Relaxed structures from a DFT study of Ge on N's site at the I1 stacking fault on (0001) in InN (P63mc)

They can include metastable forms and reference structures, such as a clean host or a free molecule. Learned potentials proposed many of the starting structures, and made any amorphous part.

A guest at one site (GeIn108N107, charge -1), relaxed in r2SCAN:
216
Lattice="10.6427 -6.1446 0 0 12.2892 0 -1.7738 1.0241 25.7689" pbc="T T T"
In 10.631 -6.125 -0.002
In 3.557 0.02 -0.002
In 5.31 3.054 -0.002
N 5.32 -3.07 2.144
Ge 1.772 3.071 2.141
N 8.87 3.07 2.144
N 8.751 -3.091 2.165
N 3.62 -0.088 2.165
N 7.132 -0.022 2.169
N 5.438 3.054 2.165
N 7.058 6.123 2.169
N -0.04 6.251 2.165
N 3.59 6.256 2.164
N 1.774 9.26 2.168
N -0.075 12.196 2.165
In 5.385 -1.066 2.867
In 8.913 -1.05 2.854
In 1.773 -0.973 2.855
In 7.166 2.014 2.867
In 5.278 5.096 2.855
In 8.804 5.076 2.867
In 7.024 8.159 2.867
In -0.004 8.269 2.866
In 3.553 8.272 2.867
In 10.414 -4.228 2.962
In 3.776 1.92 2.964
In 1.777 5.383 2.962
N 1.774 -1.019 5.038
N 5.334 -1.034 5.044
N 8.874 -1.027 5.037
N 7.111 2.041 5.044
N 5.317 5.118 5.038
N 8.855 5.109 5.044
N -0.002 8.209 5.044
N 3.55 8.209 5.044
N 7.079 8.186 5.044
N -0.063 2.012 5.137
N 3.61 2.013 5.137
N 1.774 5.191 5.135
In 1.773 3.071 5.63
In 5.321 -3.072 5.745
In 7.1 -0.003 5.729
In 8.869 3.072 5.745
In 7.091 6.142 5.729
In 1.773 9.222 5.729
In 8.835 -3.063 5.761
In 3.555 -0.034 5.761
In 5.355 3.082 5.762
In -0.025 6.167 5.761
In 3.573 6.168 5.761
In -0.009 12.255 5.761
N 1.773 3.072 7.842
N 5.321 -3.072 7.914
N 8.854 -3.065 7.928
N 3.548 -0.016 7.928
N 7.095 0 7.902
N 5.336 3.08 7.929
N 8.869 3.072 7.914
N 7.096 6.145 7.903
N -0.014 6.153 7.927
N 3.56 6.153 7.928
N 1.773 9.216 7.903
N -0.001 12.273 7.928
In 5.328 -1.025 8.599
In 8.862 -1.021 8.605
In 7.1 2.042 8.599
In 0.008 2.053 8.554
In 3.539 2.053 8.553
In 1.773 5.11 8.554
In 5.328 5.125 8.604
In 8.862 5.119 8.599
In 0.002 8.199 8.599
In 3.545 8.199 8.599
In 7.091 8.188 8.6
In 1.773 11.257 8.604
N 0.002 2.049 10.734
N 3.544 2.05 10.733
N 1.773 5.118 10.735
N 5.326 -1.024 10.766
N 8.868 -1.024 10.771
N 7.097 2.044 10.766
N 5.322 5.122 10.769
N 8.865 5.119 10.766
N 0.001 8.195 10.766
N 3.546 8.196 10.766
N 7.093 8.19 10.766
N 1.773 11.263 10.769
In 8.874 -3.077 11.439
In -0.001 0.007 11.437
In 3.548 0.006 11.435
In 1.773 3.072 11.429
In 5.316 3.068 11.435
In 0.006 6.142 11.439
In 3.541 6.142 11.438
In 5.322 -3.072 11.45
In 7.097 -0.001 11.457
In 8.869 3.071 11.45
In 7.094 6.144 11.455
In 1.774 9.218 11.455
N 5.322 -3.072 13.622
N 8.871 -3.074 13.615
N -0.001 0.003 13.614
N 3.547 0.002 13.61
N 7.097 -0.001 13.628
N 1.773 3.072 13.607
N 5.319 3.071 13.61
N 8.868 3.071 13.622
N 0.003 6.143 13.615
N 3.544 6.143 13.614
N 7.095 6.144 13.625
N 1.774 9.217 13.625
In 8.868 -5.12 14.312
In 7.098 -2.052 14.312
In 3.548 -2.044 14.309
In 1.774 1.026 14.305
In 5.319 1.025 14.307
In 8.873 1.023 14.312
In 0.001 4.095 14.308
In 3.546 4.095 14.305
In 7.092 4.093 14.309
In 1.773 7.169 14.313
In 5.318 7.168 14.307
In -0.001 10.244 14.307
N 7.094 -2.051 16.477
N 3.548 -2.047 16.472
N 1.776 1.024 16.472
N 5.319 1.025 16.469
N 8.87 1.026 16.477
N 0 4.096 16.476
N 3.548 4.094 16.472
N 7.094 4.095 16.472
N 1.773 7.171 16.478
N 5.321 7.169 16.469
N 8.867 7.168 16.477
N -0.001 10.24 16.469
In 8.868 -3.073 17.167
In 3.551 -0.001 17.165
In 7.092 0.002 17.155
In 1.775 3.071 17.165
In 5.323 3.07 17.165
In 8.869 3.077 17.164
In 0 6.145 17.167
In 3.55 6.145 17.157
In 7.09 6.142 17.163
In 1.773 9.222 17.163
In 5.317 9.214 17.164
In 0.001 12.287 17.157
N 8.864 -3.075 19.333
N 3.556 -0.004 19.326
N 7.088 0.004 19.315
N 1.779 3.069 19.331
N 5.329 3.067 19.326
N 8.869 3.082 19.326
N 0 6.15 19.333
N 3.554 6.148 19.316
N 7.086 6.14 19.325
N 1.773 9.227 19.325
N 5.312 9.212 19.326
N 0 12.282 19.316
In 3.547 -2.048 20.035
In 7.081 -2.041 20.005
In 1.774 1.01 20.006
In 5.321 1.024 20.034
In 8.856 1.032 20.005
In 0 4.096 20.014
In 3.56 4.103 20.006
In 7.095 4.096 20.035
In 1.786 7.177 20.005
In 5.321 7.168 20.034
In 8.868 7.153 20.005
In 0 10.241 20.034
N 3.547 -2.048 22.197
N 7.068 -2.034 22.16
N 1.775 0.995 22.162
N 5.322 1.023 22.198
N 8.843 1.04 22.161
N 0 4.096 22.183
N 3.573 4.11 22.162
N 7.095 4.096 22.197
N 8.867 7.139 22.161
N 1.799 7.185 22.161
N 5.32 7.168 22.197
N 0 10.243 22.197
In 8.833 -3.093 22.801
In 1.808 3.052 22.803
In 0 6.186 22.801
In -0.001 0.004 22.901
In 3.55 -0.001 22.899
In 7.098 -0.002 22.9
In 5.323 3.071 22.899
In 8.869 3.075 22.898
In 3.544 6.143 22.9
In 7.092 6.144 22.899
In 1.773 9.22 22.898
In 5.319 9.216 22.898
N 8.81 -3.106 24.937
N 1.831 3.039 24.939
N 0 6.213 24.937
N 0 0.021 25.07
N 3.556 0.001 25.061
N 7.112 -0.01 25.07
N 5.325 3.064 25.061
N 8.874 3.08 25.061
N 3.53 6.135 25.07
N 7.086 6.145 25.061
N 1.768 9.225 25.061
N 5.316 9.209 25.061
In -0.002 4.097 25.443
In 7.106 -2.067 25.766
In 3.547 -2.048 25.752
In 5.335 1.016 25.765
In 7.095 4.096 25.752
In -1.752 7.168 25.765
In 1.751 7.169 25.766
In 5.307 7.161 25.765
In 0 10.258 25.765

A guest at one site (GeIn108N107, charge -1), relaxed in r2SCAN:
216
Lattice="10.6427 -6.1446 0 0 12.2892 0 -1.7738 1.0241 25.7689" pbc="T T T"
In 8.798 -3.038 0.005
In 10.579 0.041 0.005
In 8.94 3.106 0.005
In 7.16 6.189 0.005
In 1.768 9.138 0.005
In 5.325 9.141 0.005
In 3.544 -0.262 0.102
In 1.545 3.2 0.1
In 5.549 3.204 0.1
N 8.854 -3.066 2.183
N 0.004 0.002 2.176
N 7.091 0.002 2.176
N 8.885 3.078 2.183
N 3.548 6.139 2.176
N -0.013 6.154 2.182
N 7.109 6.155 2.183
N 1.772 9.2 2.183
N 5.323 9.2 2.183
N 3.547 -0.072 2.275
N 1.712 3.107 2.273
N 5.384 3.108 2.275
In 3.548 2.048 2.768
In 7.095 -4.096 2.883
In 5.347 -1.048 2.899
In 8.864 -1.022 2.867
In -0.033 2.038 2.9
In 7.129 2.038 2.9
In 8.874 5.123 2.867
In 1.766 5.153 2.899
In 5.33 5.154 2.9
In 0 8.192 2.883
In 3.548 8.187 2.867
In 1.748 11.241 2.9
N 8.87 -1.025 5.041
N 3.547 2.048 4.98
N 8.868 5.12 5.041
N 3.548 8.193 5.041
N 7.096 -4.096 5.052
N 5.335 -1.033 5.067
N -0.014 2.041 5.066
N 7.11 2.041 5.067
N 1.773 5.136 5.066
N 5.322 5.137 5.067
N 0 8.192 5.052
N 1.76 11.256 5.067
In 8.865 -3.068 5.738
In 3.548 0.01 5.691
In 7.102 -0.004 5.743
In 1.783 3.067 5.693
In 5.313 3.067 5.691
In 8.874 3.077 5.737
In -0.006 6.145 5.738
In 7.102 6.146 5.738
In 3.547 6.152 5.743
In 1.776 9.21 5.738
In 5.319 9.21 5.737
In -0.007 12.286 5.743
N 8.867 -3.07 7.905
N -0.002 0 7.909
N 3.547 0.004 7.872
N 7.097 -0.001 7.909
N 1.776 3.071 7.874
N 5.318 3.071 7.872
N 8.871 3.075 7.904
N -0.003 6.145 7.905
N 3.547 6.146 7.908
N 7.098 6.145 7.905
N 1.775 9.214 7.905
N 5.32 9.213 7.904
In 7.095 -4.096 8.587
In 1.78 -1.021 8.571
In 5.315 -1.021 8.572
In 8.869 -1.024 8.59
In 3.547 2.048 8.567
In 0.005 2.053 8.575
In 7.089 2.053 8.571
In 1.773 5.114 8.575
In 5.322 5.114 8.571
In 8.87 5.121 8.591
In 0 8.192 8.587
In 3.548 8.191 8.59
N 1.776 -1.022 10.74
N 5.318 -1.023 10.74
N 0.002 2.05 10.745
N 3.547 2.049 10.738
N 7.093 2.051 10.74
N 1.773 5.118 10.745
N 5.321 5.118 10.74
N 7.096 -4.095 10.752
N 8.87 -1.024 10.754
N 8.869 5.121 10.754
N -0.001 8.192 10.752
N 3.548 8.192 10.754
In 5.321 -3.069 11.435
In 8.871 -3.073 11.439
In 0.003 0.001 11.434
In 3.547 0.002 11.434
In 7.093 0.001 11.428
In 1.775 3.071 11.437
In 5.32 3.072 11.434
In 8.866 3.071 11.435
In 0.001 6.143 11.439
In 3.548 6.142 11.434
In 7.092 6.143 11.433
In 1.773 9.221 11.433
N 5.321 -3.07 13.605
N 8.868 -3.071 13.61
N 3.546 -0.001 13.606
N 7.095 0 13.598
N 1.774 3.072 13.61
N 5.322 3.074 13.606
N 8.867 3.072 13.605
N -0.002 6.145 13.61
N 3.549 6.145 13.606
N 7.092 6.144 13.602
N 1.773 9.22 13.602
N 0 12.287 13.606
In 7.091 -2.045 14.302
In 1.773 1.022 14.304
In 5.324 1.023 14.294
In 8.864 1.025 14.302
In -0.001 4.097 14.305
In 3.549 4.098 14.304
In 7.097 4.099 14.302
In 1.774 7.173 14.295
In 5.324 7.172 14.302
In 8.865 7.166 14.295
In -0.002 10.237 14.302
In 3.546 10.238 14.303
N 7.086 -2.042 16.464
N 1.773 1.018 16.47
N 5.327 1.02 16.453
N 8.859 1.029 16.464
N -0.006 4.099 16.471
N 3.552 4.1 16.47
N 7.102 4.102 16.464
N 1.773 7.177 16.453
N 5.329 7.174 16.464
N 8.861 7.164 16.454
N -0.001 10.231 16.464
N 3.546 10.232 16.464
In 8.855 -3.079 17.143
In 3.559 -0.008 17.144
In 5.334 3.066 17.144
In -0.001 6.16 17.143
In 3.548 6.16 17.144
In -0.013 12.281 17.144
In 5.321 -3.072 17.173
In 7.094 0 17.173
In 1.773 3.072 17.152
In 8.868 3.072 17.173
In 7.094 6.145 17.172
In 1.773 9.217 17.172
N 5.32 -3.072 19.335
N 8.841 -3.086 19.299
N 3.572 -0.015 19.3
N 7.093 0.001 19.336
N 1.773 3.073 19.32
N 5.347 3.059 19.299
N 8.868 3.072 19.335
N 7.095 6.145 19.335
N -0.002 6.175 19.299
N 3.548 6.175 19.299
N 1.773 9.216 19.336
N -0.026 12.273 19.299
In 1.773 0.984 19.94
In -0.036 4.117 19.939
In 3.582 4.117 19.939
In 8.871 -5.119 20.038
In 7.092 -2.047 20.037
In 5.317 1.026 20.039
In 8.866 1.025 20.037
In 7.096 4.098 20.037
In 1.773 7.165 20.038
In 5.323 7.17 20.037
In -0.001 10.239 20.037
In 3.546 10.239 20.037
N 1.773 0.957 22.077
N -0.06 4.13 22.075
N 3.606 4.13 22.075
N 8.886 -5.11 22.208
N 7.09 -2.04 22.199
N 5.303 1.035 22.209
N 8.859 1.023 22.199
N 7.099 4.105 22.199
N 1.773 7.148 22.208
N 5.33 7.169 22.199
N 0.004 10.233 22.199
N 3.542 10.234 22.2
In 1.773 3.074 22.582
In 5.32 -3.072 22.89
In 8.88 -3.053 22.904
In 0.022 0.001 22.904
In 3.524 0.001 22.905
In 7.08 0.008 22.903
In 5.309 3.092 22.905
In 8.868 3.072 22.89
In -0.011 6.125 22.904
In 3.558 6.125 22.905
In 7.109 6.153 22.904
In 1.773 9.2 22.903
Ge 1.776 3.073 25.048
N 5.32 -3.071 25.051
N 8.751 -3.054 25.071
N 3.587 -0.107 25.072
N 7.058 0.021 25.075
N 5.439 3.091 25.072
N 8.87 3.07 25.051
N -0.073 6.232 25.072
N 3.622 6.237 25.072
N 7.132 6.166 25.076
N 1.774 9.173 25.076
N -0.043 12.178 25.072
In -1.731 1.049 25.762
In 5.277 1.05 25.762
In 1.774 7.117 25.762
